Relaxed structures from a DFT study of these cases:
- a 2-atom Pt cluster on monolayer h-BN
- a single Pt adatom on monolayer h-BN
- a 3-atom Pt cluster on monolayer h-BN
- a 4-atom Pt cluster on monolayer h-BN
- a 5-atom Pt cluster on monolayer h-BN
- a 6-atom Pt cluster on monolayer h-BN

They can include metastable forms and reference structures, such as a clean host or a free molecule. Learned potentials proposed many of the starting structures, and made any amorphous part.

A slab (B25N25Pt3, net moment 2 μB), relaxed in r2SCAN+rVV10:
53
Lattice="12.4975 0 0 6.2488 10.8232 0 0 0 18.5" pbc="T T F"
B 2.498 -0.001 1.926
B 7.498 0.001 1.934
B 9.996 0.001 1.884
B 12.496 0 1.889
N 1.25 0.72 1.905
N 8.746 0.719 1.915
N 11.247 0.719 1.877
B 1.25 2.159 1.932
B 11.243 2.158 1.931
N 12.5 2.881 1.928
N 14.996 7.217 1.932
B 12.499 8.665 1.946
B 14.996 8.663 1.905
B 17.492 8.666 1.91
N 6.246 9.382 1.905
N 8.748 9.382 1.932
N 11.248 9.382 1.947
N 13.748 9.382 1.912
N 16.244 9.382 1.876
B 4.998 0 1.959
N 3.748 0.719 1.956
N 6.247 0.72 1.976
B 3.745 2.157 2.007
B 8.75 2.157 2.008
N 2.499 2.884 1.98
N 9.998 2.87 1.995
B 2.498 4.325 1.996
B 12.524 4.316 1.985
N 3.741 5.053 2.049
N 13.756 5.052 1.967
B 13.749 6.498 1.961
B 16.242 6.5 1.987
N 4.99 7.225 1.973
N 7.495 7.227 2.034
N 9.999 7.223 2.011
N 12.504 7.223 1.972
B 7.497 8.666 1.952
B 9.998 8.664 1.964
B 6.249 2.156 2.069
N 4.993 2.876 2.091
N 7.496 2.87 2.116
N 11.276 5.058 2.054
B 8.749 6.519 2.109
B 11.255 6.517 2.053
B 4.961 4.305 2.191
B 10.026 4.3 2.24
N 8.751 5.058 2.152
B 6.24 6.538 2.17
B 7.52 4.294 2.33
N 6.229 5.055 2.308
Pt 10.933 4.845 4.244
Pt 5.921 5.337 4.304
Pt 8.421 5.027 4.357

A slab (B25N25Pt3, net moment 2 μB), relaxed in PBEsol:
53
Lattice="12.5185 0 0 6.2592 10.8413 0 0 0 18.5311" pbc="T T F"
B 5.011 0.002 1.901
B 7.513 0.001 1.856
B 10.014 0 1.898
N 3.757 0.723 1.936
N 6.261 0.721 1.864
N 8.764 0.723 1.865
N 11.266 0.724 1.933
B 6.264 2.165 1.911
B 8.762 2.168 1.902
B 11.264 2.167 1.941
N 7.513 2.89 1.92
N 10.016 2.89 1.932
N 12.52 7.228 1.929
N 15.014 7.233 1.94
B 12.522 8.675 1.896
B 15.022 8.678 1.894
N 11.269 9.397 1.915
N 13.77 9.397 1.857
N 16.274 9.398 1.905
B 2.506 0.008 1.996
B 12.515 0.003 2.004
N 1.251 0.723 1.999
B 3.76 2.164 1.97
B 13.765 2.164 1.991
N 2.501 2.886 2.01
N 5.009 2.879 1.963
N 12.518 2.89 1.975
B 7.508 4.333 2.029
B 10.015 4.332 1.999
B 12.512 4.334 1.983
N 11.267 5.059 1.991
N 13.764 5.059 1.997
B 11.274 6.503 1.99
B 13.769 6.509 1.955
B 10.024 8.679 2.012
B 17.522 8.673 2.016
B 5.036 4.314 2.123
B 14.995 4.322 2.061
N 6.267 5.047 2.08
N 8.769 5.051 2.079
B 16.268 6.541 2.079
N 4.997 7.239 2.055
N 10.027 7.231 2.055
N 6.255 9.404 2.083
N 8.772 9.405 2.059
N 3.745 5.057 2.158
B 8.795 6.484 2.213
B 7.51 8.711 2.219
N 7.528 7.238 2.359
B 6.202 6.475 2.474
Pt 3.957 5.029 4.279
Pt 8.048 7.516 4.332
Pt 5.913 6.388 4.652

A slab (B25N25Pt3, net moment 2 μB), relaxed in rev-vdW-DF2:
53
Lattice="12.5465 0 0 6.2732 10.8656 0 0 0 18.5725" pbc="T T F"
B 5.021 0.002 1.902
B 7.53 0.001 1.874
B 10.037 0 1.918
N 3.765 0.726 1.929
N 6.274 0.723 1.875
N 8.783 0.725 1.888
N 11.292 0.725 1.948
B 6.277 2.171 1.916
B 8.783 2.173 1.922
N 7.53 2.897 1.936
N 10.038 2.897 1.949
N 12.548 7.244 1.93
N 15.051 7.248 1.942
B 12.549 8.694 1.902
B 15.056 8.697 1.908
N 11.293 9.417 1.914
N 13.801 9.418 1.873
N 16.311 9.418 1.925
B 2.511 0.007 1.984
B 12.544 0.001 2.006
N 1.254 0.724 1.994
B 3.767 2.171 1.96
B 11.29 2.172 1.955
B 13.796 2.17 1.986
N 2.507 2.894 1.997
N 5.02 2.889 1.951
N 12.545 2.897 1.979
B 7.525 4.344 2.039
B 10.037 4.343 2.006
B 12.541 4.344 1.984
N 11.291 5.07 1.993
N 13.796 5.071 1.992
B 11.298 6.518 1.985
B 13.801 6.522 1.955
N 10.046 7.246 2.043
B 10.044 8.697 2
B 17.562 8.692 2.028
N 8.789 9.424 2.042
B 5.044 4.326 2.105
B 15.032 4.334 2.056
N 6.279 5.059 2.092
N 8.787 5.066 2.085
B 16.306 6.551 2.077
N 5.01 7.253 2.074
N 6.271 9.422 2.083
N 3.756 5.068 2.179
B 8.813 6.501 2.212
B 7.528 8.729 2.212
N 7.548 7.256 2.4
B 6.215 6.488 2.486
Pt 3.888 5.023 4.379
Pt 8.034 7.518 4.411
Pt 5.889 6.364 4.707

A slab (B25N25Pt3), relaxed in PBEsol:
53
Lattice="12.5185 0 0 6.2592 10.8413 0 0 0 18.5311" pbc="T T F"
N 6.261 0.723 1.936
B 6.26 2.169 1.938
N 5.009 2.892 1.936
B 5.016 0.001 1.96
B 7.511 -0.001 1.953
B 10.007 -0.001 1.993
N 1.25 0.74 2.027
N 3.766 0.729 1.958
N 8.758 0.724 1.962
N 11.25 0.728 2.035
B 3.761 2.175 1.96
B 8.76 2.167 1.969
B 11.257 2.169 2.035
N 2.51 2.9 1.99
N 7.51 2.89 1.95
N 10.011 2.893 1.998
B 2.507 4.344 1.995
B 5.007 4.337 1.953
B 7.509 4.334 1.969
B 10.014 4.336 2.014
B 12.518 4.343 2.048
N 3.757 5.061 1.968
N 6.258 5.055 1.962
N 8.763 5.056 1.998
N 11.266 5.059 2.041
N 13.771 5.061 2.023
B 3.756 6.506 1.975
B 6.255 6.499 1.994
B 8.758 6.496 2.035
B 11.272 6.501 2.048
B 13.773 6.506 2.009
N 5.005 7.224 1.978
N 7.508 7.211 2.036
N 12.52 7.227 2.023
N 15.022 7.227 1.981
B 12.527 8.672 1.995
B 15.023 8.673 1.975
B 17.521 8.67 1.99
N 6.245 9.388 2.012
N 8.776 9.386 2.028
N 11.278 9.397 1.99
N 13.772 9.396 1.968
N 16.27 9.396 1.978
B 2.528 0.014 2.072
B 13.774 2.197 2.053
N 12.513 2.898 2.066
N 10.018 7.219 2.066
B 7.49 8.658 2.135
B 10.042 8.662 2.053
B 18.754 10.831 2.135
Pt 1.05 0.548 4.193
Pt 8.51 9.308 4.194
Pt 7.623 10.184 6.317

A slab (B25N25Pt3), relaxed in rev-vdW-DF2:
53
Lattice="12.5465 0 0 6.2732 10.8656 0 0 0 18.5725" pbc="T T F"
N 6.274 0.725 1.949
N 5.02 2.898 1.949
B 5.026 0.001 1.963
B 7.528 -0.001 1.966
B 10.03 -0.001 1.996
N 3.772 0.729 1.957
N 8.778 0.725 1.973
N 11.278 0.729 2.026
B 3.768 2.179 1.963
B 6.274 2.173 1.952
B 8.78 2.172 1.98
B 11.283 2.174 2.03
B 13.804 2.2 2.05
N 2.514 2.905 1.989
N 7.527 2.897 1.964
N 10.034 2.899 2.004
B 5.018 4.347 1.966
B 7.525 4.344 1.98
B 10.036 4.346 2.019
B 2.512 4.353 2
B 12.546 4.352 2.047
N 3.765 5.072 1.98
N 6.272 5.066 1.973
N 8.782 5.067 2.004
N 11.292 5.071 2.043
N 13.802 5.072 2.028
B 3.765 6.521 1.988
B 6.269 6.514 1.996
B 8.779 6.512 2.031
B 11.297 6.516 2.047
B 13.804 6.521 2.019
N 5.017 7.241 1.986
N 7.525 7.229 2.026
N 12.548 7.243 2.028
N 15.056 7.244 1.995
B 10.062 8.682 2.05
B 12.554 8.691 2
B 15.057 8.693 1.988
B 17.561 8.69 1.992
N 6.262 9.41 2.003
N 11.301 9.417 1.989
N 13.803 9.417 1.98
N 16.307 9.417 1.986
B 2.533 0.013 2.066
N 1.254 0.739 2.052
N 12.542 2.903 2.061
N 10.04 7.237 2.061
B 7.508 8.678 2.122
N 8.795 9.409 2.052
B 18.797 10.855 2.122
Pt 1.032 0.547 4.267
Pt 8.517 9.313 4.267
Pt 7.592 10.179 6.404

A slab (B25N25Pt4), relaxed in r2SCAN+rVV10:
54
Lattice="12.4975 0 0 6.2488 10.8232 0 0 0 18.5" pbc="T T F"
B 6.248 2.166 1.737
N 4.999 2.89 1.714
N 6.248 0.72 1.802
N 7.496 2.889 1.751
B 5.002 4.328 1.806
B 7.495 4.326 1.811
N 6.25 5.055 1.769
N 3.751 0.711 1.93
N 3.75 5.052 1.936
N 8.749 5.053 1.925
B 3.751 6.496 1.945
B 6.248 6.495 1.856
B 8.747 6.497 1.93
N 4.999 7.218 1.901
N 7.498 7.218 1.894
B 10 8.659 1.948
B 12.498 8.657 1.942
N 11.249 9.376 1.905
N 13.746 9.376 1.919
B 11.252 10.819 1.866
B 13.744 10.82 1.884
N 8.745 0.711 1.957
N 9.999 7.215 1.978
N 12.498 7.215 2.025
N 14.997 7.214 1.998
B 7.498 8.659 1.96
B 14.995 8.659 1.966
B 17.495 8.659 1.969
N 6.248 9.382 2.004
N 8.748 9.38 1.969
N 16.246 9.38 1.986
B 8.757 10.819 2.023
B 16.237 10.821 2.043
B 3.799 2.154 2.06
B 8.699 2.153 2.102
B 9.989 4.358 2.132
B 11.248 6.501 2.055
B 13.748 6.499 2.068
B 6.247 10.818 2.113
N 1.253 0.72 2.153
N 11.245 0.719 2.159
B 12.498 4.335 2.235
B 15.009 4.358 2.159
N 11.248 5.055 2.164
N 13.749 5.054 2.181
B 11.255 2.149 2.272
B 13.735 2.149 2.258
N 2.51 2.888 2.27
N 9.99 2.894 2.275
N 12.497 2.884 2.297
Pt 3.383 2.72 4.241
Pt 9.12 2.769 4.264
Pt 5.47 3.379 5.157
Pt 7.325 1.932 5.57

A slab (B25N25Pt4, net moment 2 μB), relaxed in r2SCAN+rVV10:
54
Lattice="12.4975 0 0 6.2488 10.8232 0 0 0 18.5" pbc="T T F"
N 11.248 0.722 1.521
B 10.009 0.034 1.848
N 8.728 0.723 1.798
N 12.511 2.902 1.818
N 6.256 9.36 1.792
B 7.494 0.004 1.943
B 11.269 2.139 1.883
B 12.504 4.33 1.947
B 7.5 8.652 1.919
B 18.715 10.816 1.858
N 1.244 0.721 2.045
N 6.243 0.721 2.011
B 6.241 2.163 2.035
B 8.724 2.151 1.979
B 13.744 2.19 1.989
N 7.488 2.886 2.026
N 9.994 2.879 2.037
B 14.998 4.335 2.05
N 11.249 5.051 2.009
N 13.751 5.057 2.019
B 6.254 6.489 2.024
B 8.749 6.493 2.03
B 11.249 6.494 2.036
N 5.003 7.212 2.032
N 7.501 7.21 1.986
N 10 7.213 2.03
B 5.025 8.648 1.973
B 9.999 8.655 2.024
B 12.496 8.659 2.045
N 8.75 9.375 1.984
N 11.247 9.379 2.043
N 13.747 9.382 2.023
N 3.746 0.719 2.085
B 3.746 2.165 2.079
N 2.501 2.892 2.05
N 4.994 2.886 2.073
B 4.998 4.329 2.074
B 7.496 4.326 2.057
B 10 4.343 2.054
N 6.249 5.048 2.061
N 8.749 5.048 2.061
N 3.751 5.055 2.079
B 3.753 6.496 2.079
B 13.748 6.496 2.062
N 12.499 7.217 2.052
N 15 7.222 2.097
B 14.987 8.66 2.086
N 16.259 9.393 2.079
B 8.757 10.81 2.064
B 11.246 10.822 2.052
Pt 12.842 0.642 4.082
Pt 10.461 2.117 4.067
Pt 16.722 10.307 4.108
Pt 11.291 0.813 6.061

A slab (B25N25Pt4, net moment 2 μB), relaxed in r2SCAN+rVV10:
54
Lattice="12.4975 0 0 6.2488 10.8232 0 0 0 18.5" pbc="T T F"
B 6.251 6.493 1.848
N 7.498 7.216 1.837
N 3.749 0.721 1.949
B 6.247 2.166 1.92
N 4.998 2.886 1.906
N 7.496 2.885 1.917
B 4.997 4.33 1.895
B 7.497 4.329 1.888
N 8.745 5.049 1.901
N 3.749 5.051 1.933
N 6.247 5.051 1.859
B 3.763 6.495 1.949
B 8.743 6.491 1.877
N 5.006 7.219 1.871
N 9.987 7.218 1.919
B 5.001 8.659 1.9
B 7.499 8.657 1.867
B 9.994 8.658 1.924
N 6.251 9.382 1.895
N 8.748 9.38 1.887
N 16.251 9.384 1.943
B 8.754 10.819 1.943
B 4.999 0.004 1.957
B 7.497 0.002 1.983
N 1.253 0.714 2.011
N 6.248 0.722 1.954
N 8.747 0.721 1.985
N 11.246 0.715 2.032
B 3.752 2.165 1.959
B 8.742 2.165 1.984
N 2.504 2.881 2.036
B 9.995 4.333 2.018
B 14.989 4.333 2.015
B 15.005 8.666 2.015
N 11.245 9.383 1.982
N 13.749 9.383 2.024
B 6.249 10.817 1.983
B 16.242 10.821 1.982
N 9.989 2.883 2.065
N 11.23 5.047 2.083
N 13.753 5.04 2.072
B 11.222 6.483 2.097
N 15.026 7.23 2.065
B 12.498 8.674 2.072
B 1.287 2.144 2.181
B 11.209 2.145 2.205
N 12.483 7.226 2.198
B 13.79 6.48 2.341
N 12.498 2.86 2.407
B 12.498 4.395 2.465
Pt 12.467 2.352 4.361
Pt 11.871 7.259 4.417
Pt 14.278 6.535 4.505
Pt 12.496 4.794 4.724

A slab (B25N25Pt4, net moment 2 μB), relaxed in PBEsol:
54
Lattice="12.5185 0 0 6.2592 10.8413 0 0 0 18.5311" pbc="T T F"
N 6.258 5.059 1.841
B 6.261 6.503 1.839
N 7.509 7.229 1.835
N 3.755 0.723 1.947
N 6.258 0.724 1.948
B 3.759 2.169 1.948
B 6.258 2.17 1.903
N 5.007 2.89 1.885
N 7.508 2.89 1.901
B 5.006 4.336 1.873
B 7.509 4.335 1.873
N 3.757 5.059 1.914
N 8.759 5.058 1.897
B 8.754 6.501 1.887
N 5.016 7.231 1.872
B 5.01 8.673 1.91
B 7.511 8.671 1.872
B 10.009 8.674 1.946
N 6.261 9.397 1.902
N 8.762 9.395 1.895
B 8.769 10.837 1.949
B 5.007 0.006 1.959
B 7.51 0.004 1.989
N 1.256 0.713 2.022
N 8.761 0.722 1.991
B 8.756 2.168 1.981
N 2.51 2.886 2.027
B 10.009 4.337 2.018
B 15.017 4.338 1.995
B 3.773 6.504 1.956
N 9.998 7.232 1.955
B 15.031 8.684 2.041
N 11.262 9.402 1.998
N 13.774 9.402 2.044
N 16.279 9.399 1.962
B 6.26 10.834 1.998
B 16.269 10.839 1.999
N 11.264 0.713 2.056
N 10.002 2.887 2.066
N 13.778 5.05 2.051
N 11.245 5.051 2.095
N 15.056 7.243 2.094
B 12.519 8.697 2.102
B 1.288 2.148 2.18
B 11.227 2.149 2.221
B 11.232 6.491 2.152
N 12.506 7.242 2.22
B 13.816 6.486 2.35
N 12.52 2.871 2.364
B 12.523 4.397 2.446
Pt 12.459 2.335 4.304
Pt 11.874 7.17 4.321
Pt 14.313 6.553 4.468
Pt 12.604 4.755 4.694

A slab (B25N25Pt4, net moment 2 μB), relaxed in rev-vdW-DF2:
54
Lattice="12.5465 0 0 6.2732 10.8656 0 0 0 18.5725" pbc="T T F"
N 7.527 7.244 1.846
N 3.764 0.725 1.947
B 6.272 2.175 1.921
N 5.018 2.897 1.907
N 7.526 2.897 1.922
B 5.017 4.347 1.897
B 7.527 4.346 1.898
N 3.764 5.07 1.934
N 6.272 5.07 1.865
N 8.78 5.069 1.92
B 6.275 6.518 1.854
B 8.776 6.516 1.899
N 5.025 7.246 1.875
B 5.02 8.692 1.903
B 7.528 8.691 1.871
B 10.033 8.693 1.936
N 6.274 9.418 1.894
N 8.782 9.416 1.889
N 16.314 9.42 1.947
B 8.788 10.862 1.94
B 5.018 0.005 1.955
B 7.527 0.003 1.985
N 1.258 0.716 2.006
N 6.272 0.726 1.954
N 8.781 0.725 1.987
N 11.29 0.716 2.033
B 3.766 2.174 1.958
B 8.777 2.174 1.987
N 2.513 2.893 2.039
B 10.035 4.348 2.036
B 15.049 4.349 2.022
B 3.777 6.519 1.958
N 10.025 7.247 1.951
B 15.063 8.701 2.025
N 11.289 9.422 1.983
N 13.803 9.422 2.032
B 6.274 10.858 1.98
B 16.305 10.863 1.984
N 10.028 2.894 2.069
N 11.275 5.064 2.115
N 13.808 5.063 2.097
B 11.263 6.508 2.147
N 15.084 7.258 2.084
B 12.547 8.714 2.089
B 1.29 2.151 2.177
B 11.254 2.152 2.209
N 12.534 7.259 2.235
N 12.547 2.87 2.4
B 13.845 6.508 2.365
B 12.549 4.401 2.46
Pt 12.474 2.338 4.373
Pt 11.879 7.211 4.411
Pt 14.337 6.593 4.549
Pt 12.621 4.773 4.769

A slab (B25N25Pt4, net moment 2 μB), relaxed in PBEsol:
54
Lattice="12.5185 0 0 6.2592 10.8413 0 0 0 18.5311" pbc="T T F"
N 11.266 0.721 1.509
N 8.74 0.724 1.817
N 12.532 2.909 1.808
N 6.268 9.375 1.818
B 7.505 0.003 1.943
B 10.028 0.035 1.883
B 11.29 2.139 1.875
B 12.524 4.34 1.931
B 7.511 8.666 1.936
B 18.74 10.835 1.88
B 5.006 -0.001 2.048
N 6.252 0.723 2.011
B 6.252 2.167 2.046
B 8.741 2.152 2.002
B 13.767 2.196 2.003
B 15.024 4.343 2.043
N 11.269 5.063 1.993
N 13.774 5.065 2.002
B 6.264 6.499 2.038
B 8.765 6.504 2.037
B 11.268 6.507 2.019
B 13.771 6.507 2.043
N 5.013 7.221 2.048
N 7.514 7.221 1.999
N 10.016 7.226 2.025
N 12.52 7.23 2.03
B 5.033 8.661 2.002
B 10.016 8.671 2.022
B 12.516 8.674 2.027
N 8.764 9.393 1.998
N 11.265 9.396 2.033
N 13.767 9.396 2.008
N 1.246 0.726 2.059
N 3.752 0.722 2.087
B 3.752 2.171 2.082
N 2.506 2.899 2.054
N 5.003 2.891 2.078
N 7.503 2.89 2.052
N 10.015 2.885 2.05
B 5.007 4.336 2.08
B 7.511 4.333 2.074
B 10.02 4.352 2.062
N 3.758 5.063 2.076
N 6.261 5.055 2.072
N 8.765 5.057 2.074
B 3.759 6.506 2.079
N 15.023 7.231 2.085
B 15.007 8.671 2.078
N 16.281 9.4 2.072
B 8.773 10.829 2.073
Pt 12.816 0.707 4.035
Pt 10.517 2.094 4.028
Pt 16.728 10.263 4.049
Pt 11.272 0.758 6.014

A slab (B25N25Pt4, net moment 2 μB), relaxed in rev-vdW-DF2:
54
Lattice="12.5465 0 0 6.2732 10.8656 0 0 0 18.5725" pbc="T T F"
N 11.292 0.723 1.539
N 8.761 0.727 1.819
N 12.559 2.914 1.811
N 6.281 9.397 1.822
B 7.522 0.003 1.945
B 10.048 0.032 1.881
B 11.314 2.148 1.872
B 12.552 4.349 1.936
B 7.528 8.686 1.945
B 18.787 10.859 1.88
N 6.267 0.725 2.016
B 6.267 2.172 2.05
B 8.761 2.158 1.996
B 13.799 2.2 1.993
N 2.511 2.904 2.046
B 15.058 4.353 2.044
N 11.294 5.073 1.999
N 13.804 5.076 2.006
B 6.278 6.514 2.047
B 8.784 6.518 2.05
B 11.293 6.521 2.03
B 13.802 6.521 2.048
N 5.023 7.238 2.049
N 7.531 7.238 2.013
N 10.038 7.242 2.039
N 12.547 7.245 2.037
B 5.043 8.681 1.998
B 10.038 8.69 2.034
B 12.544 8.693 2.034
N 8.783 9.414 2.009
N 11.29 9.417 2.042
N 13.799 9.417 2.008
B 5.017 -0.001 2.054
N 1.247 0.728 2.065
N 3.76 0.724 2.088
B 3.761 2.175 2.082
N 5.015 2.897 2.084
N 7.521 2.896 2.051
N 10.039 2.89 2.059
B 5.019 4.346 2.087
B 7.527 4.343 2.081
B 10.043 4.359 2.069
N 3.766 5.074 2.081
N 6.275 5.067 2.083
N 8.786 5.067 2.084
B 3.767 6.52 2.08
N 15.057 7.247 2.085
B 15.042 8.69 2.075
N 16.317 9.422 2.07
B 8.791 10.855 2.075
Pt 12.853 0.688 4.098
Pt 10.547 2.109 4.096
Pt 16.742 10.265 4.103
Pt 11.289 0.738 6.088

A slab (B25N25Pt5, net moment 2 μB), relaxed in r2SCAN+rVV10:
55
Lattice="12.4975 0 0 6.2488 10.8232 0 0 0 18.5" pbc="T T F"
B 7.505 -0.001 1.985
B 9.998 -0.001 1.972
N 1.24 0.714 2.024
N 6.256 0.722 1.996
N 8.75 0.722 1.965
N 11.244 0.721 1.976
B 6.257 2.165 1.984
B 8.748 2.164 1.958
B 11.241 2.163 1.981
N 5.009 2.893 1.995
N 7.5 2.887 1.953
N 9.995 2.887 1.958
N 12.486 2.889 2.011
B 5.005 4.336 1.987
B 7.5 4.33 1.953
B 9.996 4.329 1.963
B 12.49 4.329 2.014
N 3.755 5.058 2.006
N 6.251 5.053 1.954
N 8.748 5.051 1.952
N 11.246 5.051 1.979
N 13.742 5.056 2.041
B 6.249 6.495 1.958
B 8.747 6.493 1.961
B 11.246 6.494 1.982
B 13.746 6.5 2.013
B 16.25 6.501 1.993
N 5 7.217 1.968
N 7.498 7.213 1.955
N 9.998 7.214 1.972
N 12.497 7.215 1.993
N 14.997 7.216 2.002
B 4.998 8.659 1.972
B 7.495 8.654 1.975
B 9.997 8.654 1.992
B 12.501 8.656 1.99
B 14.998 8.66 1.991
N 6.247 9.377 1.973
N 8.746 9.371 1.993
N 11.251 9.372 1.99
N 13.748 9.379 1.992
N 16.247 9.38 1.976
B 18.739 10.819 1.99
N 3.756 0.715 2.12
B 3.778 2.18 2.14
B 13.72 2.153 2.127
N 2.497 2.896 2.113
B 15 4.361 2.085
B 8.724 10.804 2.104
B 11.276 10.806 2.073
Pt 3.663 0.708 4.273
Pt 2.33 2.853 4.258
Pt 10.908 9.65 5.647
Pt 3.522 0.636 6.73
Pt 2.252 2.654 6.698

A slab (B25N25Pt5), relaxed in r2SCAN+rVV10:
55
Lattice="12.4975 0 0 6.2488 10.8232 0 0 0 18.5" pbc="T T F"
B 7.498 -0.001 1.937
N 6.249 0.722 1.932
N 8.744 0.721 1.941
B 6.248 2.165 1.938
N 5 2.888 1.941
N 7.497 2.882 1.944
B 5 4.331 1.943
N 6.248 5.048 1.949
N 3.751 5.053 1.943
B 3.752 6.495 1.936
N 4.998 7.215 1.924
N 15 7.215 1.944
B 14.998 8.658 1.942
B 17.489 8.656 1.945
N 13.75 9.379 1.943
N 16.243 9.38 1.94
B 5.005 0.005 1.976
B 9.99 -0.001 1.963
N 3.758 0.73 1.999
N 11.235 0.725 2.006
B 3.754 2.172 1.981
B 8.744 2.162 1.959
B 11.242 2.165 2.017
N 2.504 2.894 1.995
N 9.996 2.883 1.987
N 12.493 2.892 2.042
B 2.504 4.336 1.979
B 7.495 4.323 1.975
B 9.994 4.322 2.025
B 12.5 4.332 2.034
N 8.745 5.035 2.028
N 11.25 5.044 2.049
N 13.749 5.052 2.002
B 6.244 6.49 1.95
B 13.756 6.494 1.985
N 7.489 7.209 1.984
N 12.509 7.215 2.007
B 12.508 8.658 1.985
N 6.238 9.38 1.977
N 11.259 9.383 1.999
N 1.236 0.741 2.104
B 13.747 2.197 2.067
B 11.277 6.479 2.076
N 10.015 7.198 2.109
B 7.466 8.64 2.065
B 10.033 8.661 2.13
N 8.75 9.377 2.107
B 18.718 10.818 2.088
B 2.516 0.03 2.158
B 8.728 6.474 2.153
Pt 1.26 0.63 4.31
Pt 9.719 7.077 4.294
Pt 8.663 9.29 4.253
Pt 8.583 7.887 6.368
Pt 8.305 10.47 6.465

A slab (B25N25Pt5, net moment 2 μB), relaxed in r2SCAN+rVV10:
55
Lattice="12.4975 0 0 6.2488 10.8232 0 0 0 18.5" pbc="T T F"
N 7.5 2.887 1.946
B 7.5 4.33 1.948
B 7.504 -0.001 1.983
B 9.998 -0.001 1.979
N 1.239 0.714 2.024
N 6.256 0.722 1.982
N 8.749 0.721 1.967
N 11.244 0.721 1.984
B 6.258 2.165 1.968
B 8.749 2.163 1.958
B 11.241 2.164 1.99
N 5.009 2.893 1.975
N 9.995 2.887 1.963
N 12.485 2.889 2.021
B 5.005 4.337 1.979
B 9.996 4.328 1.968
B 12.49 4.33 2.025
N 3.755 5.058 2.009
N 6.251 5.053 1.951
N 8.748 5.05 1.952
N 11.245 5.052 1.988
B 3.752 6.501 2.002
B 6.249 6.495 1.96
B 8.747 6.493 1.961
B 11.247 6.494 1.99
B 13.747 6.499 2.029
N 5 7.217 1.974
N 7.498 7.213 1.954
N 9.998 7.213 1.971
N 12.498 7.215 2.005
N 14.997 7.217 2.017
B 4.999 8.659 1.979
B 7.495 8.654 1.973
B 9.996 8.653 1.982
B 12.501 8.656 1.992
B 14.998 8.66 2.002
N 6.247 9.377 1.976
N 8.746 9.369 1.985
N 11.251 9.372 1.978
N 13.748 9.379 1.998
N 16.246 9.38 1.985
B 18.74 10.819 1.994
N 3.755 0.717 2.087
B 3.779 2.181 2.112
B 13.72 2.153 2.131
N 2.498 2.895 2.101
B 15 4.36 2.088
N 13.743 5.056 2.055
B 8.724 10.803 2.099
B 11.275 10.807 2.058
Pt 3.66 0.674 4.234
Pt 2.331 2.821 4.245
Pt 10.884 9.581 5.572
Pt 3.495 0.549 6.687
Pt 2.234 2.576 6.684

A slab (B25N25Pt5), relaxed in r2SCAN+rVV10:
55
Lattice="12.4975 0 0 6.2488 10.8232 0 0 0 18.5" pbc="T T F"
N 8.734 9.372 1.629
N 11.267 9.37 1.721
B 12.489 0.003 1.838
B 7.492 8.657 1.767
N 6.244 9.382 1.787
B 7.507 -0.001 1.896
B 9.998 0.001 1.912
N 1.237 0.733 1.851
N 6.26 0.722 1.907
N 8.752 0.725 1.933
N 11.244 0.727 1.92
N 4.998 7.214 1.939
N 7.496 7.215 1.905
B 4.999 8.659 1.875
B 9.992 8.69 1.93
B 12.506 8.656 1.867
B 15.001 8.658 1.927
N 13.754 9.378 1.877
N 16.248 9.381 1.896
B 8.72 10.803 1.85
B 11.282 10.801 1.875
N 3.758 0.686 2.016
B 6.254 2.164 2.012
B 8.749 2.167 2.005
B 11.241 2.166 2.031
N 7.502 2.889 2.024
N 6.248 5.051 2.048
B 3.752 6.494 2.031
B 6.247 6.493 1.966
N 12.502 7.215 2.011
N 15 7.214 2.003
B 13.723 2.151 2.104
N 5.012 2.883 2.108
N 9.996 2.893 2.067
N 12.489 2.888 2.111
B 5.005 4.322 2.106
B 7.496 4.329 2.068
B 9.995 4.333 2.14
N 3.751 5.05 2.136
N 8.746 5.058 2.125
B 8.726 6.497 2.091
B 11.265 6.497 2.148
B 13.751 6.499 2.066
B 12.495 4.33 2.167
B 14.995 4.35 2.207
N 11.248 5.057 2.181
N 13.745 5.056 2.167
N 9.997 7.231 2.179
B 3.772 2.155 2.311
N 2.483 2.887 2.271
Pt 9.697 10.736 4.047
Pt 9.907 8.232 4.212
Pt 2.908 2.34 4.378
Pt 9.258 9.608 6.19
Pt 3.878 1.167 6.333

A slab (B25N25Pt5, net moment 2 μB), relaxed in r2SCAN+rVV10:
55
Lattice="12.4975 0 0 6.2488 10.8232 0 0 0 18.5" pbc="T T F"
N 13.743 9.384 1.826
B 2.503 0 1.945
B 5.002 0.025 1.932
B 7.498 0 1.895
N 3.75 0.726 1.888
N 6.253 0.728 1.869
B 3.749 2.17 1.915
B 6.25 2.171 1.901
N 2.499 2.886 1.93
N 4.999 2.889 1.921
N 7.5 2.888 1.911
B 2.499 4.329 1.947
B 7.498 4.33 1.944
B 9.999 4.33 1.937
B 12.498 4.329 1.939
N 8.748 5.047 1.927
N 11.248 5.049 1.919
N 13.747 5.046 1.921
B 11.248 6.491 1.896
B 13.749 6.487 1.926
N 9.996 7.209 1.898
N 12.498 7.211 1.864
B 9.981 8.645 1.932
B 12.518 8.647 1.889
N 8.753 9.382 1.884
N 1.249 0.72 2.018
N 8.751 0.723 1.973
B 1.251 2.166 1.98
B 8.748 2.168 1.952
B 11.248 2.174 2.043
N 9.999 2.886 1.976
N 12.498 2.886 1.99
B 4.998 4.331 1.974
N 3.749 5.051 1.99
N 6.248 5.052 1.992
B 8.747 6.486 1.952
N 14.994 7.205 2.016
N 11.251 9.381 1.998
B 6.254 6.489 2.088
B 16.238 6.489 2.076
N 7.501 7.204 2.053
B 9.992 0.027 2.177
B 12.503 0.027 2.218
N 11.247 0.73 2.17
N 4.997 7.213 2.188
B 7.54 8.646 2.209
B 14.952 8.647 2.182
B 4.991 8.635 2.333
N 16.24 9.389 2.338
N 6.25 9.383 2.358
Pt 15.236 9.286 4.327
Pt 11.133 9.383 4.326
Pt 7.114 9.257 4.365
Pt 13.19 8.535 5.272
Pt 9.1 10.143 5.364
